Relaxed surfaces of CaCu6In6 (Immm)

Miller indices refer to the conventional cell with roughly a = 5.4 Å, b = 9.2 Å, c = 9.3 Å. A slab's termination, or an adsorbate's site, needn't be the most stable one. Unless it was free, the lattice is the bulk crystal's, which may come from another functional.

A (101) slab (2 Ca, 12 Cu and 12 In atoms), relaxed in RPBE with the first 11 atoms held:
26
Lattice="7.2275 0 0 -1.0875 7.1452 0 0 0 23.0456" pbc="T T F"
Cu 2.516 0.793 9.896
Cu 0.511 2.666 9.896
Cu 5.735 4.539 9.896
Cu 3.581 6.239 9.896
In 5.104 1.825 10.648
In 1.098 5.267 10.765
Ca 0 0 12.281
Cu 3.614 0 12.281
In 2.075 2.415 12.281
Cu -0.544 3.573 12.281
In 4.065 4.73 12.281
In 4.162 0.668 7.403
In 6.106 2.93 7.403
Ca 1.006 5.346 7.437
Cu 1.553 1.784 7.693
Cu 4.61 5.341 7.693
In 7.111 0.1 8.882
In 3.164 3.492 9.012
In 5.091 1.836 14.117
In 1.032 5.324 14.147
Cu 2.472 0.864 14.503
Cu 0.472 2.579 14.5
Cu 5.657 4.571 14.503
Cu 3.662 6.291 14.5
In 3.076 3.568 15.425
In 7.218 0.008 15.642

A (101) slab (2 Ca, 12 Cu and 12 In atoms), relaxed in RPBE with the first 13 atoms held:
26
Lattice="7.2275 0 0 -1.0875 7.1452 0 0 0 23.0456" pbc="T T F"
In 4.162 0.668 6.153
In 6.106 2.93 6.153
Ca 1.006 5.346 6.187
Cu 1.553 1.784 6.443
Cu 4.61 5.341 6.443
In 7.111 0.1 7.632
In 3.164 3.492 7.762
Cu 2.516 0.793 8.646
Cu 0.511 2.666 8.646
Cu 5.735 4.539 8.646
Cu 3.581 6.239 8.646
In 5.104 1.825 9.398
In 1.098 5.267 9.515
In 2.14 2.425 10.911
In 4.065 4.665 10.911
Cu -0.526 3.556 10.991
Ca -1.078 7.137 11.022
Cu 2.546 7.13 10.991
In 5.13 1.802 12.861
In 1.042 5.315 12.865
Cu 2.49 0.861 13.173
Cu 0.516 2.555 13.165
Cu 5.664 4.554 13.173
Cu 3.691 6.251 13.165
In 3.095 3.551 14.069
In -1.069 7.129 14.35

A (101) slab with CO2H added as an adsorbate (1 C, 2 Ca, 12 Cu, 1 H, 12 In and 2 O atoms), relaxed in RPBE with the first 13 atoms held:
30
Lattice="7.2275 0 0 -1.0875 7.1452 0 0 0 23.0456" pbc="T T F"
In 7.218 0.008 6.154
In 3.076 3.568 6.37
Cu 2.472 0.864 7.292
Cu 0.472 2.579 7.296
Cu 5.657 4.571 7.292
Cu 3.662 6.291 7.296
In 1.032 5.324 7.648
In 5.091 1.836 7.678
Ca 0 0 9.515
Cu 3.614 0 9.515
In 2.075 2.415 9.515
Cu -0.544 3.573 9.515
In 4.065 4.73 9.515
In 5.097 1.842 11.076
In 1.099 5.321 11.061
Cu 3.67 6.311 11.719
Cu 5.757 4.606 11.753
Cu 2.459 0.843 11.876
Cu 0.466 2.68 11.86
In 3.102 3.537 12.603
In 7.188 0.114 12.969
Cu 4.596 5.336 13.961
In 4.156 0.503 14.224
Cu 1.59 1.879 14.179
In 5.856 2.919 14.157
Ca 0.998 5.134 14.634
C 1.553 2.57 16.029
O 1.478 3.777 16.406
O 1.614 1.641 17.027
H 1.576 2.135 17.879

A (101) slab with CO2H added as an adsorbate (1 C, 2 Ca, 12 Cu, 1 H, 12 In and 2 O atoms), relaxed in RPBE with the first 13 atoms held:
30
Lattice="7.2275 0 0 -1.0875 7.1452 0 0 0 23.0456" pbc="T T F"
In 7.218 0.008 6.154
In 3.076 3.568 6.37
Cu 2.472 0.864 7.292
Cu 0.472 2.579 7.296
Cu 5.657 4.571 7.292
Cu 3.662 6.291 7.296
In 1.032 5.324 7.648
In 5.091 1.836 7.678
Ca 0 0 9.515
Cu 3.614 0 9.515
In 2.075 2.415 9.515
Cu -0.544 3.573 9.515
In 4.065 4.73 9.515
In 5.084 1.86 11.08
In 1.102 5.302 11.06
Cu 5.743 4.6 11.741
Cu 3.65 6.306 11.714
Cu 2.488 0.819 11.88
Cu 0.482 2.679 11.881
In 3.084 3.535 12.692
In 7.164 0.101 12.888
Cu 4.607 5.343 13.968
Cu 1.59 1.773 14.142
In 4.239 0.52 14.232
In 5.9 2.954 14.154
Ca 0.953 5.286 14.666
O 1.569 1.842 16.179
O 1.269 4.074 16.497
C 1.457 2.882 16.896
H 1.528 2.725 17.993

A (101) slab with CO2H added as an adsorbate (1 C, 2 Ca, 12 Cu, 1 H, 12 In and 2 O atoms), relaxed in RPBE with the first 13 atoms held:
30
Lattice="7.2275 0 0 -1.0875 7.1452 0 0 0 23.0456" pbc="T T F"
In 7.218 0.008 6.154
In 3.076 3.568 6.37
Cu 2.472 0.864 7.292
Cu 0.472 2.579 7.296
Cu 5.657 4.571 7.292
Cu 3.662 6.291 7.296
In 1.032 5.324 7.648
In 5.091 1.836 7.678
Ca 0 0 9.515
Cu 3.614 0 9.515
In 2.075 2.415 9.515
Cu -0.544 3.573 9.515
In 4.065 4.73 9.515
In 5.093 1.854 11.08
In 1.076 5.319 11.088
Cu 3.672 6.315 11.716
Cu 2.516 0.829 11.83
Cu 5.751 4.584 11.758
Cu 0.459 2.658 11.874
In 3.039 3.583 12.609
In 7.179 0.126 12.96
Cu 4.635 5.312 13.966
Cu 1.831 1.606 14.138
In 5.704 2.884 14.172
In 4.219 0.35 14.329
Ca 0.823 5.2 14.845
O 1.298 2.985 15.671
C 1.479 3.463 16.86
O 1.228 4.668 17.132
H 1.862 2.781 17.645

A (101) slab (2 Ca, 12 Cu and 12 In atoms), relaxed in RPBE with the first 13 atoms held:
26
Lattice="7.2275 0 0 -1.0875 7.1452 0 0 0 23.0456" pbc="T T F"
In 7.218 0.008 6.154
In 3.076 3.568 6.37
Cu 2.472 0.864 7.292
Cu 0.472 2.579 7.296
Cu 5.657 4.571 7.292
Cu 3.662 6.291 7.296
In 1.032 5.324 7.648
In 5.091 1.836 7.678
Ca 0 0 9.515
Cu 3.614 0 9.515
In 2.075 2.415 9.515
Cu -0.544 3.573 9.515
In 4.065 4.73 9.515
In 1.114 5.253 10.995
In 5.074 1.851 11.123
Cu 2.47 0.772 11.797
Cu 0.47 2.661 11.793
Cu 5.747 4.589 11.795
Cu 3.578 6.281 11.793
In 3.154 3.501 12.772
In 7.072 0.132 12.907
Cu 1.536 1.799 14.025
Cu 4.592 5.354 14.025
In 4.147 0.678 14.3
In 6.089 2.939 14.299
Ca 0.976 5.367 14.321
